Relaxed point defects in CaTa2O4 (Pmm2)

Each is one defect in a periodic cell, named by the atoms that it adds and removes. Nearby atoms may have rearranged, and its site needn't be the most stable one. Unless it was free, the lattice is the bulk crystal's, which may come from another functional.

One interstitial Ta atom (Ca8O32Ta17, charge +4, atomic moments summing to 0.7 μB), loosely relaxed in r2SCAN:
57
Lattice="-5.8134 -5.9931 5.0287 5.8134 -5.9931 5.0287 -5.8134 5.9931 5.0287" pbc="T T T"
O 0.143 -1.438 1.594
Ta -1.398 -2.935 2.489
Ta 1.48 -2.918 2.493
Ca -3.006 0 3.478
O -1.372 -4.336 4.121
O 1.488 -4.311 4.132
O -4.255 -4.561 4.192
O -4.347 -1.756 4.212
O -1.44 -1.671 4.196
O 1.489 -1.65 4.209
O -4.347 1.758 4.212
Ta -2.857 -3.083 5.007
Ta 0.036 -3.003 4.999
Ca 0.071 -5.993 5.165
Ca -5.739 0 5.23
Ta -4.312 -5.993 5.705
Ca 4.272 -5.993 5.751
O -5.671 -4.555 6.621
O -5.762 -1.823 6.633
O -2.899 -1.804 6.642
O -5.762 1.823 6.633
O -2.899 1.804 6.642
O 0.051 -7.702 6.692
O 2.93 -7.615 6.729
O -2.985 -7.437 6.665
O -2.984 -4.549 6.664
O 2.93 -4.37 6.729
O 0.052 -4.283 6.692
O 0.012 -1.738 6.66
Ta -7.212 -3.058 7.518
Ta -4.333 -3.075 7.521
Ta -1.41 -3.037 7.508
Ta 1.486 -2.972 7.495
Ca -8.479 0.001 8
Ca -2.941 0 7.985
Ca -2.754 -5.993 8.596
O -1.489 -10.358 9.126
O -1.489 -1.628 9.127
O -1.361 -7.708 9.244
O -7.253 -4.321 9.224
O -4.324 -4.342 9.238
O -1.36 -4.278 9.243
O -7.185 -1.657 9.151
O -4.326 -1.682 9.161
O -10.069 -1.431 9.221
Ta 0.042 -9.129 10.007
Ta -2.872 -9.019 10.035
Ta -5.778 -2.989 10.028
Ta -2.872 -2.966 10.035
Ta -8.67 -2.909 10.036
Ta 0.042 -2.857 10.008
Ca -5.801 -5.993 10.218
O -2.828 -7.748 11.669
O -5.801 -4.255 11.688
O -2.828 -4.236 11.669
Ta -7.223 -2.956 12.537
Ta -4.328 -3.02 12.523

One interstitial Ta atom (Ca8O32Ta17, charge -2, atomic moments summing to 0.7 μB), loosely relaxed in r2SCAN:
57
Lattice="-5.8134 -5.9931 5.0287 5.8134 -5.9931 5.0287 -5.8134 5.9931 5.0287" pbc="T T T"
O 0.097 -1.643 1.693
Ta -1.394 -2.936 2.545
Ta 1.489 -2.938 2.548
O -0.97 0.53 2.468
Ca -2.95 0.031 3.257
O -4.237 -4.402 4.188
O -1.375 -4.314 4.231
O 1.447 -4.307 4.23
O -4.312 -1.637 4.248
O -1.443 -1.647 4.237
O 1.514 -1.632 4.249
O -4.359 1.723 4.246
Ta -5.762 -3.074 5.086
Ta -2.865 -2.98 5.092
Ta 0.04 -2.94 5.066
Ta -5.768 3.107 5.057
Ca -5.766 -0.003 5.211
Ca 0.034 -5.961 5.283
Ta -5.277 -5.358 6.487
O -2.801 -4.312 6.739
O 2.783 -4.292 6.719
O 0.031 -4.235 6.739
O -5.795 -1.759 6.731
O -2.855 -1.635 6.705
O 0.045 -1.558 6.699
O -2.905 1.747 6.747
O -5.771 1.76 6.708
O 0.048 -7.659 6.773
O 2.931 -7.66 6.777
O -2.862 -7.609 6.763
Ta 1.499 -8.981 7.588
Ta -1.421 -8.948 7.574
Ta -7.162 -3.184 7.552
Ta -4.319 -3.004 7.579
Ta -1.404 -2.938 7.569
Ta 1.487 -2.94 7.57
Ca -8.458 -0.013 8.259
Ca -3.083 0.016 8.287
Ca -2.834 -5.944 8.372
O -1.517 -10.333 9.143
O -10.098 -1.565 9.21
O -1.456 -1.574 9.213
O -1.437 -7.636 9.281
O -1.38 -4.265 9.273
O -7.183 -1.634 9.257
O -4.364 -1.588 9.337
O -4.244 -4.261 9.374
O -7.32 -4.258 9.454
Ca -5.814 -5.926 9.802
Ta -2.865 -8.994 10.116
Ta -5.773 -2.967 10.123
Ta -8.7 -2.916 10.129
Ta -2.846 -2.922 10.135
O -2.788 -7.715 11.782
O -5.769 -4.331 11.756
O -2.824 -4.266 11.774
Ca -5.812 -5.941 13.499

One interstitial O atom (Ca8O33Ta16, charge -2), loosely relaxed in r2SCAN:
57
Lattice="-5.8134 -5.9931 5.0287 5.8134 -5.9931 5.0287 -5.8134 5.9931 5.0287" pbc="T T T"
O 0.061 -1.719 1.656
Ta -1.449 -2.93 2.481
Ca -2.909 0.014 3.21
O -4.342 -4.199 4.134
O -1.469 -4.194 4.13
O 1.479 -1.672 4.142
O -4.343 4.227 4.133
O 1.411 -4.357 4.216
O -4.4 -1.565 4.163
O -1.417 -1.563 4.164
O -4.399 1.594 4.164
Ta 0.003 -2.966 5
Ta 2.906 -3.017 5.026
Ta -2.908 -2.868 5.036
Ta -2.907 2.896 5.037
Ca -5.907 0.014 5.133
Ca -5.103 -5.979 5.386
Ca -0.652 -5.98 5.352
O -2.875 -5.982 5.494
O -0.063 -7.712 6.685
O 2.904 -7.621 6.668
O 2.904 -4.338 6.667
O -5.752 -4.247 6.684
O -0.063 -4.247 6.684
O -5.879 -1.658 6.671
O 0.058 -1.657 6.671
O -2.909 -1.535 6.716
O -2.908 1.562 6.716
O -5.879 1.685 6.672
O -2.913 -7.929 6.772
O -2.913 -4.03 6.769
Ta 1.447 -8.926 7.51
Ta -7.263 -3.036 7.508
Ta 1.447 -3.033 7.509
Ta -4.375 -2.864 7.54
Ta -1.443 -2.866 7.538
Ta -4.374 2.891 7.54
Ca -2.886 -5.977 7.878
Ca -8.712 0.012 8.32
Ca -2.904 0.013 8.455
O -1.416 -10.347 9.241
O -1.479 -7.664 9.171
O -7.23 -4.401 9.192
O -4.334 -4.296 9.169
O -1.48 -4.296 9.169
O -7.281 -1.772 9.158
O -4.402 -1.61 9.244
O -1.418 -1.613 9.241
Ta -0.006 -8.962 10.028
Ta -5.81 -3.001 10.029
Ta -0.006 -2.998 10.029
Ta -2.907 -2.949 10.056
Ca -5.709 -5.979 10.159
O -2.907 -7.717 11.737
O -5.754 -4.309 11.701
O -2.907 -4.242 11.737
Ta -7.256 -3.1 12.568

One interstitial O atom (Ca8O33Ta16, charge -4), loosely relaxed in r2SCAN:
57
Lattice="-5.8134 -5.9931 5.0287 5.8134 -5.9931 5.0287 -5.8134 5.9931 5.0287" pbc="T T T"
O -0.021 -1.74 1.64
Ta -1.448 -2.973 2.499
Ca -2.887 0.043 3.222
O -4.347 -4.376 4.092
O -1.451 -4.344 4.125
O -4.339 4.377 4.144
O 1.42 -4.339 4.168
O 1.466 -1.722 4.194
O -4.372 -1.622 4.186
O -1.468 -1.628 4.19
O -4.381 1.66 4.159
Ta -2.937 -3.036 5.032
Ta -0.023 -2.98 5.011
Ta 2.886 -3.011 5.011
Ca -0.085 -5.943 5.204
Ca -5.761 -0.037 5.187
Ca -4.803 -5.966 5.792
O -6.196 -4.368 6.414
O -2.717 -4.51 6.539
O -0.042 -1.665 6.635
O -2.953 -7.646 6.673
O -0.046 -7.616 6.742
O 0.007 -4.263 6.685
O 2.827 -4.279 6.696
O -5.776 -1.8 6.668
O -3.033 -1.819 6.731
O -5.826 1.696 6.652
O -2.926 1.689 6.672
O 2.937 -7.616 6.78
Ta 1.434 -8.941 7.53
Ta -4.472 -3.411 7.531
Ta -7.267 -3.016 7.491
Ta -1.508 -3.027 7.52
Ta 1.416 -2.954 7.503
Ta -4.381 2.989 7.517
O -4.797 -5.547 7.854
Ca -8.725 0.02 8.142
Ca -2.888 -0.064 8.301
Ca -2.804 -5.975 8.363
O -1.528 -10.296 9.101
O -1.452 -7.644 9.214
O -7.292 -4.32 9.222
O -1.416 -4.323 9.246
O -7.276 -1.589 9.189
O -1.445 -1.649 9.166
O -4.252 -4.212 9.558
O -4.312 -1.324 9.567
Ca -5.7 -5.92 9.905
Ta -0.044 -9.045 9.98
Ta -8.727 -2.978 10.037
Ta -0.01 -2.958 10.014
Ta -5.757 -2.882 10.048
Ta -2.906 -2.858 10.099
O -2.923 -7.65 11.672
O -5.816 -4.234 11.672
O -2.897 -4.237 11.731
Ta -7.283 -2.976 12.519

One interstitial O atom (Ca8O33Ta16, charge -1, atomic moments summing to 0.8 μB), loosely relaxed in r2SCAN:
57
Lattice="-5.8134 -5.9931 5.0287 5.8134 -5.9931 5.0287 -5.8134 5.9931 5.0287" pbc="T T T"
O 0.056 -1.726 1.657
Ta -1.452 -2.934 2.48
Ca -2.909 0.014 3.208
O -4.34 -4.204 4.138
O -1.472 -4.198 4.135
O 1.478 -1.677 4.141
O -4.341 4.231 4.138
O 1.417 -4.345 4.213
O -4.397 -1.575 4.162
O -1.421 -1.573 4.163
O -4.397 1.603 4.162
Ta 0.005 -2.965 4.997
Ta 2.905 -3.01 5.029
Ta -2.909 -2.871 5.03
Ta -2.908 2.898 5.03
Ca -5.902 0.014 5.13
Ca -0.615 -5.979 5.345
Ca -5.139 -5.979 5.381
O -2.875 -5.979 5.536
O -0.058 -7.719 6.686
O 2.905 -7.634 6.669
O 2.905 -4.326 6.669
O -5.758 -4.24 6.686
O -0.057 -4.24 6.686
O -5.877 -1.665 6.67
O 0.058 -1.664 6.67
O -2.908 -1.55 6.724
O -2.908 1.577 6.724
O -5.877 1.692 6.67
O -2.912 -7.926 6.775
O -2.912 -4.033 6.776
Ta 1.449 -8.931 7.509
Ta -7.267 -3.031 7.508
Ta 1.45 -3.028 7.508
Ta -4.385 -2.869 7.527
Ta -1.435 -2.871 7.525
Ta -4.384 2.896 7.527
Ca -2.884 -5.979 7.904
Ca -8.713 0.014 8.318
Ca -2.902 0.013 8.455
O -1.421 -10.336 9.238
O -1.479 -7.67 9.17
O -7.233 -4.392 9.19
O -4.335 -4.289 9.17
O -1.478 -4.29 9.169
O -7.285 -1.768 9.164
O -4.397 -1.621 9.241
O -1.422 -1.623 9.238
Ta -0.01 -8.962 10.024
Ta -5.808 -3.001 10.026
Ta -0.01 -2.997 10.025
Ta -2.909 -2.955 10.058
Ca -5.714 -5.98 10.157
O -2.907 -7.718 11.739
O -5.755 -4.303 11.699
O -2.906 -4.24 11.74
Ta -7.248 -3.095 12.553

Ca in place of one Ta atom (Ca9O32Ta15, charge +1, atomic moments summing to 1.4 μB), relaxed in r2SCAN:
56
Lattice="-5.8134 -5.9931 5.0287 5.8134 -5.9931 5.0287 -5.8134 5.9931 5.0287" pbc="T T T"
O 0.049 -1.71 1.633
Ca -2.907 -0.001 3.241
O -4.482 -4.338 4.077
O -1.33 -4.339 4.075
O -4.482 -1.65 4.076
O -1.331 -1.65 4.076
O 1.472 -4.334 4.187
O 1.472 -1.655 4.187
O -4.358 1.655 4.169
O -4.358 4.343 4.169
Ta 0.05 -2.995 4.978
Ca -5.787 -5.981 5.15
Ca -2.907 -2.995 5.062
Ca -5.786 -0.008 5.15
Ca -0.022 -5.981 5.15
Ca -0.022 -0.008 5.151
O -2.906 -7.669 6.68
O -0.051 -7.703 6.661
O -5.784 -4.27 6.668
O -0.031 -4.271 6.667
O 2.907 -4.301 6.703
O -5.784 -1.719 6.668
O -0.032 -1.719 6.668
O -5.764 1.714 6.661
O -2.906 1.68 6.68
O 2.907 -7.743 6.815
O -2.905 -4.29 6.879
O -2.906 -1.698 6.878
Ta -7.256 -2.994 7.515
Ta 1.443 -2.994 7.515
Ta -7.128 2.999 7.491
Ta -4.319 2.999 7.513
Ta -4.351 -2.994 7.615
Ta -1.462 -2.994 7.616
Ca -2.907 -6.01 8.291
Ca -8.72 0.005 8.27
Ca -2.907 0.021 8.291
O -1.472 -10.327 9.215
O -1.473 -7.648 9.216
O -7.269 -4.339 9.198
O -7.27 -1.65 9.199
O -4.364 -4.335 9.268
O -1.45 -4.335 9.268
O -4.364 -1.654 9.267
O -1.45 -1.654 9.268
Ta -0.051 -8.988 10.007
Ta -8.721 -2.995 10.045
Ta -5.84 -2.995 10.027
Ta 0.026 -2.995 10.029
Ta -2.906 -8.988 10.074
Ta -2.906 -2.994 10.131
O -2.907 -7.681 11.731
O -5.864 -4.279 11.69
O -2.906 -4.238 11.844
Ta -7.307 -2.994 12.542
Ta -4.498 -2.994 12.519

Ca in place of one Ta atom (Ca9O32Ta15, charge +3), loosely relaxed in r2SCAN:
56
Lattice="-5.8134 -5.9931 5.0287 5.8134 -5.9931 5.0287 -5.8134 5.9931 5.0287" pbc="T T T"
O 0.048 -1.712 1.639
Ca -2.906 0.007 3.251
O -4.493 -4.315 4.11
O -1.32 -4.315 4.111
O -4.491 -1.676 4.112
O -1.323 -1.677 4.114
O -4.364 1.661 4.15
O -4.364 4.337 4.149
O 1.479 -4.327 4.172
O 1.478 -1.662 4.172
Ta 0.098 -2.994 4.926
Ta -5.774 2.999 5.006
Ta -2.908 2.999 4.991
Ca -2.909 -3.003 5.056
Ca -5.774 -5.989 5.16
Ca -0.029 -5.989 5.162
Ca -5.773 0.001 5.16
Ca -0.031 0 5.163
O -5.702 -4.224 6.626
O -0.108 -4.225 6.627
O -5.705 -1.764 6.627
O -0.106 -1.763 6.627
O -2.907 -7.668 6.65
O -0.051 -7.705 6.666
O 2.908 -4.293 6.703
O -5.765 1.717 6.667
O -2.907 1.679 6.65
O 2.907 -7.753 6.853
O -2.905 -4.261 6.891
O -2.906 -1.728 6.887
Ta -7.243 -2.995 7.496
Ta 1.428 -2.995 7.497
Ta -7.115 2.999 7.489
Ta -4.304 2.999 7.489
Ta -4.334 -2.994 7.699
Ta -1.482 -2.994 7.7
Ca -2.907 -6.025 8.275
Ca -8.719 -0.006 8.276
Ca -2.906 0.036 8.273
O -1.479 -10.319 9.199
O -1.479 -7.655 9.2
O -7.264 -4.333 9.177
O -7.265 -1.656 9.177
O -4.359 -4.324 9.289
O -1.455 -4.325 9.289
O -4.359 -1.664 9.288
O -1.455 -1.663 9.29
Ta -0.101 -8.987 9.953
Ta -5.857 -2.994 10.032
Ta -2.907 -8.988 10.073
Ta -2.907 -2.994 10.177
O -2.906 -7.689 11.731
O -5.864 -4.276 11.694
O -2.907 -4.227 11.882
Ta -7.324 -2.994 12.515
Ta -4.514 -2.993 12.516

Ca in place of one Ta atom (Ca9O32Ta15, charge +2, atomic moments summing to 0.7 μB), loosely relaxed in r2SCAN:
56
Lattice="-5.8134 -5.9931 5.0287 5.8134 -5.9931 5.0287 -5.8134 5.9931 5.0287" pbc="T T T"
O 0.051 -1.711 1.631
Ca -2.906 0.001 3.244
O -4.485 -4.327 4.092
O -1.328 -4.329 4.089
O -4.484 -1.662 4.091
O -1.33 -1.66 4.089
O 1.475 -4.333 4.184
O 1.474 -1.656 4.184
O -4.353 1.666 4.165
O -4.353 4.332 4.164
Ca -2.906 -2.998 5.046
Ta 0.06 -2.995 4.965
Ta -5.779 2.999 5.002
Ca -5.783 -5.981 5.144
Ca -0.024 -5.98 5.147
Ca -5.782 -0.008 5.145
Ca -0.026 -0.009 5.147
O -2.907 -7.676 6.678
O -0.053 -7.704 6.659
O -5.767 -4.256 6.653
O -0.043 -4.258 6.655
O 2.908 -4.281 6.718
O -5.768 -1.733 6.653
O -0.043 -1.732 6.655
O -5.762 1.715 6.659
O -2.906 1.687 6.679
O 2.906 -7.751 6.827
O -2.909 -4.277 6.884
O -2.909 -1.712 6.882
Ta -7.227 -2.995 7.491
Ta 1.416 -2.995 7.492
Ta -7.112 2.999 7.486
Ta -4.321 2.999 7.512
Ta -4.336 -2.994 7.642
Ta -1.477 -2.994 7.636
Ca -2.907 -6.012 8.291
Ca -8.719 0.002 8.272
Ca -2.907 0.023 8.291
O -1.476 -10.326 9.211
O -1.476 -7.649 9.212
O -7.273 -4.327 9.193
O -7.274 -1.661 9.193
O -4.365 -4.326 9.276
O -1.447 -4.327 9.274
O -4.366 -1.662 9.276
O -1.448 -1.662 9.275
Ta -0.065 -8.987 9.989
Ta -5.849 -2.994 10.031
Ta -2.907 -8.987 10.068
Ta -8.721 -2.994 10.052
Ta -2.907 -2.994 10.144
O -2.906 -7.701 11.747
O -5.866 -4.278 11.687
O -2.907 -4.229 11.856
Ta -7.306 -2.994 12.539
Ta -4.515 -2.994 12.514

Ca in place of one O atom (Ca9O31Ta16, charge -2), loosely relaxed in r2SCAN:
56
Lattice="-5.8134 -5.9931 5.0287 5.8134 -5.9931 5.0287 -5.8134 5.9931 5.0287" pbc="T T T"
Ca -1.132 0.198 1.084
O 0.047 -1.607 1.742
Ta -1.398 -2.937 2.548
Ta 1.472 -2.934 2.565
Ca -2.991 0.067 3.522
O -4.25 -4.357 4.101
O -1.382 -4.321 4.227
O 1.463 -4.317 4.249
O -4.326 -1.647 4.237
O -1.452 -1.628 4.236
O 1.498 -1.625 4.237
O -4.318 4.446 4.186
O -4.394 1.743 4.267
Ta -5.743 -3.063 5.049
Ta -2.896 -3.017 5.071
Ta 0.022 -2.95 5.072
Ta -5.795 3.123 5.072
Ca -5.845 -0.002 5.226
Ca 0.049 -5.963 5.273
O 2.981 -7.543 6.745
O -2.841 -4.32 6.741
O 0.008 -4.255 6.747
O -5.798 -1.749 6.715
O -2.937 -1.702 6.708
O 0.01 -1.566 6.686
O -5.775 1.761 6.711
O -2.912 1.752 6.736
O 0.029 -7.659 6.76
O -2.867 -7.623 6.784
O 2.877 -4.358 6.789
Ta -4.41 -3.109 7.529
Ta -1.423 -8.964 7.587
Ta 1.514 -8.931 7.554
Ta -7.262 -3.003 7.641
Ta 1.453 -2.952 7.573
Ta -1.445 -2.945 7.569
Ca -3.149 0.003 8.166
Ca -2.854 -5.963 8.325
Ca -8.477 0.013 8.264
O -1.457 -10.437 9.197
O -1.461 -1.495 9.229
O -1.457 -7.63 9.279
O -4.283 -4.324 9.297
O -1.412 -4.261 9.273
O -7.202 -1.571 9.329
O -4.373 -1.608 9.265
O -7.347 -4.274 9.393
Ca -5.8 -5.934 9.903
Ta -5.802 -2.963 10.085
Ta -8.723 -2.893 10.144
Ta -2.884 -2.914 10.098
Ta -2.849 -8.994 10.151
O -2.911 -7.65 11.732
O -5.769 -4.319 11.718
O -2.831 -4.236 11.75
Ca -5.731 -5.935 13.315

Ca in place of one O atom (Ca9O31Ta16, charge +1, atomic moments summing to 0.7 μB), loosely relaxed in r2SCAN:
56
Lattice="-5.8134 -5.9931 5.0287 5.8134 -5.9931 5.0287 -5.8134 5.9931 5.0287" pbc="T T T"
O 0.053 -1.546 1.634
Ta -1.393 -2.932 2.48
Ta 1.484 -2.934 2.497
Ca -2.977 0.001 3.488
O -4.266 -4.372 4.097
O -1.403 -4.328 4.117
O 1.475 -4.331 4.151
O -4.377 -1.673 4.194
O -1.389 -1.619 4.186
O 1.497 -1.642 4.209
O -4.339 1.706 4.221
Ta -5.753 -3.088 4.988
Ta -2.873 -3.008 4.984
Ta 0.018 -2.998 5.017
Ta -5.763 3.098 4.995
Ca 0.021 -5.978 5.156
Ca -5.752 0.002 5.234
Ca -4.232 -5.969 5.801
Ca 4.327 -5.983 5.801
O -5.754 -1.783 6.646
O 0.036 -7.679 6.675
O -2.847 -7.569 6.726
O 2.938 -7.586 6.71
O -5.771 -4.433 6.677
O 2.94 -4.382 6.725
O 0.039 -4.295 6.7
O -2.889 -1.738 6.654
O 0.042 -1.714 6.66
O -5.76 1.785 6.658
O -2.886 1.755 6.663
Ta -4.288 -3.08 7.522
Ta -7.199 -3.037 7.52
Ta -1.426 -3.021 7.541
Ta 1.485 -2.996 7.521
Ca -2.944 -0.008 8.05
Ca -8.618 0.013 8.052
Ca -2.755 -5.994 8.575
O -1.468 -10.369 9.161
O -1.377 -7.69 9.25
O -4.32 -4.353 9.244
O -7.23 -4.339 9.232
O -10.069 -1.597 9.166
O -7.207 -1.641 9.169
O -4.327 -1.643 9.179
O -1.459 -1.597 9.164
O -1.362 -4.3 9.263
Ta -8.663 -2.951 10.048
Ta -5.767 -2.983 10.029
Ta -2.867 -2.959 10.038
Ta -2.875 -9.02 10.052
Ca -5.776 -5.99 10.216
O -2.837 -7.732 11.687
O -5.779 -4.263 11.693
O -2.837 -4.244 11.678
Ta -7.215 -2.976 12.547
Ta -4.327 -2.975 12.528

Ca in place of one O atom (Ca9O31Ta16, charge -1, atomic moments summing to 0.6 μB), loosely relaxed in r2SCAN:
56
Lattice="-5.8134 -5.9931 5.0287 5.8134 -5.9931 5.0287 -5.8134 5.9931 5.0287" pbc="T T T"
Ca -1.181 0.151 1.069
O 0.047 -1.609 1.738
Ta -1.406 -2.936 2.555
Ta 1.469 -2.936 2.553
Ca -3.005 0.052 3.535
O -4.276 -4.353 4.128
O -1.394 -4.312 4.24
O 1.451 -4.315 4.239
O -4.346 -1.65 4.246
O -1.454 -1.63 4.246
O 1.497 -1.627 4.23
O -4.305 4.437 4.179
O -4.386 1.739 4.264
Ta -5.78 -3.057 5.047
Ta -2.911 -3.011 5.091
Ta 0.022 -2.951 5.073
Ta -5.786 3.121 5.07
Ca -5.867 0.011 5.227
Ca 0.045 -5.96 5.286
O 0.012 -4.241 6.749
O -5.805 -1.731 6.714
O -2.922 -1.679 6.703
O 0.027 -1.577 6.688
O -2.91 1.748 6.723
O -5.783 1.764 6.713
O 0.026 -7.665 6.755
O -2.866 -7.631 6.769
O 2.967 -7.546 6.756
O 2.896 -4.364 6.777
O -2.856 -4.292 6.764
Ta -1.428 -8.966 7.572
Ta 1.503 -8.936 7.562
Ta -7.23 -3.029 7.61
Ta -4.389 -3.047 7.576
Ta 1.475 -2.958 7.574
Ta -1.437 -2.934 7.574
Ca -3.149 0.018 8.165
Ca -2.86 -5.961 8.307
Ca -8.475 0.019 8.271
O -1.467 -10.417 9.193
O -1.453 -1.495 9.234
O -1.448 -7.64 9.268
O -4.283 -4.306 9.3
O -1.41 -4.254 9.275
O -7.197 -1.595 9.298
O -4.364 -1.613 9.258
O -7.315 -4.284 9.359
Ca -5.785 -5.939 9.927
Ta -2.863 -8.995 10.124
Ta -5.785 -2.967 10.094
Ta -8.713 -2.906 10.128
Ta -2.872 -2.915 10.113
O -2.874 -7.67 11.74
O -5.77 -4.322 11.721
O -2.84 -4.237 11.76
Ca -5.729 -5.942 13.321

Ta in place of one Ca atom (Ca7O32Ta17, charge +1, atomic moments summing to 1.4 μB), loosely relaxed in r2SCAN:
56
Lattice="-5.8134 -5.9931 5.0287 5.8134 -5.9931 5.0287 -5.8134 5.9931 5.0287" pbc="T T T"
O -0.019 -1.587 1.629
Ta -1.456 -2.982 2.512
Ta 1.452 -2.974 2.509
Ca -2.932 0 3.252
O -4.327 -4.296 4.174
O -1.453 -4.323 4.19
O 1.435 -4.334 4.187
O -4.376 -1.663 4.201
O -1.454 -1.644 4.194
O 1.462 -1.648 4.189
O -4.375 1.664 4.201
O -4.328 4.296 4.174
Ta -2.903 -2.99 5.043
Ta 0 -2.987 5.021
Ta -2.902 2.991 5.042
Ta 2.898 -3.006 5.054
Ca -0.031 -5.992 5.183
Ca -5.846 0 5.204
Ta 5.227 -5.993 5.5
O -2.886 -7.699 6.717
O -0.013 -7.71 6.697
O 2.893 -7.677 6.711
O -5.832 -4.406 6.657
O -2.886 -4.286 6.717
O -0.013 -4.275 6.698
O 2.894 -4.309 6.711
O -5.81 -1.747 6.684
O -2.922 -1.694 6.705
O 0.006 -1.698 6.688
O -5.81 1.747 6.683
O -2.922 1.696 6.705
Ta -7.27 -3.01 7.541
Ta -4.361 -3.018 7.538
Ta -1.445 -2.969 7.532
Ta 1.45 -2.997 7.534
Ca -2.885 -5.993 8.244
Ca -2.992 0.001 8.219
Ca -8.831 0 8.319
O -1.446 -7.68 9.227
O -7.266 -4.349 9.222
O -4.351 -4.344 9.218
O -1.445 -4.306 9.227
O -7.267 -1.669 9.219
O -4.378 -1.658 9.216
O -1.439 -10.437 9.276
O -1.438 -1.547 9.278
Ta 0.016 -9.025 10.034
Ta 0.016 -2.961 10.035
Ta -5.814 -3.005 10.05
Ta -2.915 -2.987 10.083
Ca -5.798 -5.993 10.204
O -2.897 -7.695 11.741
O -5.807 -4.295 11.717
O -2.897 -4.29 11.741
Ta -7.258 -3.023 12.56
Ta -4.364 -2.996 12.563

Ta in place of one Ca atom (Ca7O32Ta17, charge +3), loosely relaxed in r2SCAN:
56
Lattice="-5.8134 -5.9931 5.0287 5.8134 -5.9931 5.0287 -5.8134 5.9931 5.0287" pbc="T T T"
Ta -0.002 0.001 0.047
O -0.01 -1.438 1.542
Ta -1.449 -2.936 2.509
Ta 1.455 -2.938 2.509
Ca -2.971 0.002 3.269
O -4.449 -4.564 4.231
O -1.427 -4.315 4.181
O 1.43 -4.316 4.182
O -4.38 -1.74 4.199
O -1.481 -1.662 4.2
O 1.482 -1.663 4.199
O -4.381 1.744 4.2
O -4.452 4.578 4.24
Ta 0.002 -2.979 5.013
Ta -2.898 -3.043 5.054
Ta 2.904 -3.043 5.052
Ca 0.005 -5.991 5.248
Ca -5.807 0 5.217
O -5.816 -4.555 6.565
O -2.864 -7.685 6.736
O 0.001 -7.746 6.717
O 2.869 -7.683 6.735
O -2.863 -4.301 6.734
O 2.868 -4.299 6.736
O 0.001 -4.236 6.717
O -5.812 -1.8 6.671
O -2.947 -1.717 6.679
O 0 -1.683 6.663
O -2.945 1.722 6.679
O -5.812 1.801 6.67
Ta -7.266 -3.052 7.538
Ta -4.356 -3.053 7.537
Ta -1.447 -2.942 7.516
Ta 1.451 -2.94 7.518
Ca -8.606 0.004 8.193
Ca -3.024 0.003 8.191
Ca -2.839 -5.992 8.299
O -1.431 -7.732 9.23
O -7.293 -4.326 9.228
O -4.33 -4.327 9.227
O -1.43 -4.251 9.229
O -7.24 -1.673 9.212
O -4.384 -1.673 9.21
O -1.362 -10.567 9.269
O -1.369 -1.418 9.276
Ta 0.004 -9.075 10.04
Ta -5.809 -3.011 10.043
Ta 0.004 -2.906 10.041
Ta -8.713 -2.945 10.082
Ta -2.909 -2.945 10.08
Ca -5.808 -5.991 10.157
O -2.864 -7.709 11.706
O -5.812 -4.308 11.691
O -2.862 -4.272 11.706
Ta -7.256 -3.048 12.547
Ta -4.361 -3.049 12.546

Ta in place of one Ca atom (Ca7O32Ta17, charge -1, atomic moments summing to 2.8 μB), loosely relaxed in r2SCAN:
56
Lattice="-5.8134 -5.9931 5.0287 5.8134 -5.9931 5.0287 -5.8134 5.9931 5.0287" pbc="T T T"
O -0.016 -1.681 1.691
Ca -2.872 0 3.171
O -4.318 -4.279 4.173
O -1.452 -4.349 4.196
O 1.448 -4.333 4.192
O -4.367 -1.647 4.194
O -1.452 -1.643 4.19
O 1.445 -1.63 4.189
O -4.367 1.648 4.194
O -4.318 4.279 4.173
Ta -5.804 -3.031 5.022
Ta -2.902 -2.985 5.046
Ta -0.003 -2.992 5.019
Ta -5.804 3.031 5.022
Ta -2.902 2.986 5.046
Ca 0.004 -5.993 5.147
Ca -5.801 0 5.172
Ca -0.009 0 5.167
Ta 5.15 -5.992 5.491
O -2.895 -7.687 6.709
O -0.002 -7.69 6.682
O 2.882 -7.72 6.708
O -5.829 -4.312 6.721
O -2.895 -4.298 6.709
O -0.002 -4.296 6.682
O 2.883 -4.265 6.709
O -5.804 -1.711 6.679
O -2.901 -1.689 6.716
O -0.008 -1.695 6.689
O -5.803 1.711 6.68
O -2.902 1.691 6.716
Ta -7.266 -2.979 7.539
Ta -4.36 -3.005 7.533
Ta -1.441 -2.999 7.537
Ta 1.441 -2.992 7.539
Ta -7.266 2.981 7.538
Ta -4.36 3.006 7.533
Ca -2.918 -5.993 8.234
Ca -2.872 0.001 8.292
Ca -8.858 0 8.357
O -1.492 -10.312 9.236
O -1.438 -7.637 9.228
O -4.368 -4.362 9.217
O -7.265 -4.349 9.218
O -1.438 -4.349 9.227
O -4.366 -1.66 9.22
O -1.491 -1.674 9.236
O -7.265 -1.643 9.226
Ta -5.816 -3 10.047
Ta -2.915 -8.96 10.082
Ta -2.915 -3.026 10.082
O -5.821 -4.297 11.717
O -2.916 -7.661 11.753
O -2.916 -4.324 11.753
Ta -7.254 -2.993 12.566
Ta -4.373 -3 12.567
